Relaxed crystal structures

La2Rh2Zn (C2/c), relaxed in r2SCAN:
{"group": "C2/c", "cell": {"a": 10.23, "b": 5.573, "c": 8.162, "beta": 108.97}, "sites": [["La", "8f", 0.1472, 0.152, 0.1501], ["Rh", "8f", 0.1311, 0.3526, 0.5243], ["Zn", "4e", 0, 0.625, 0.25]]}
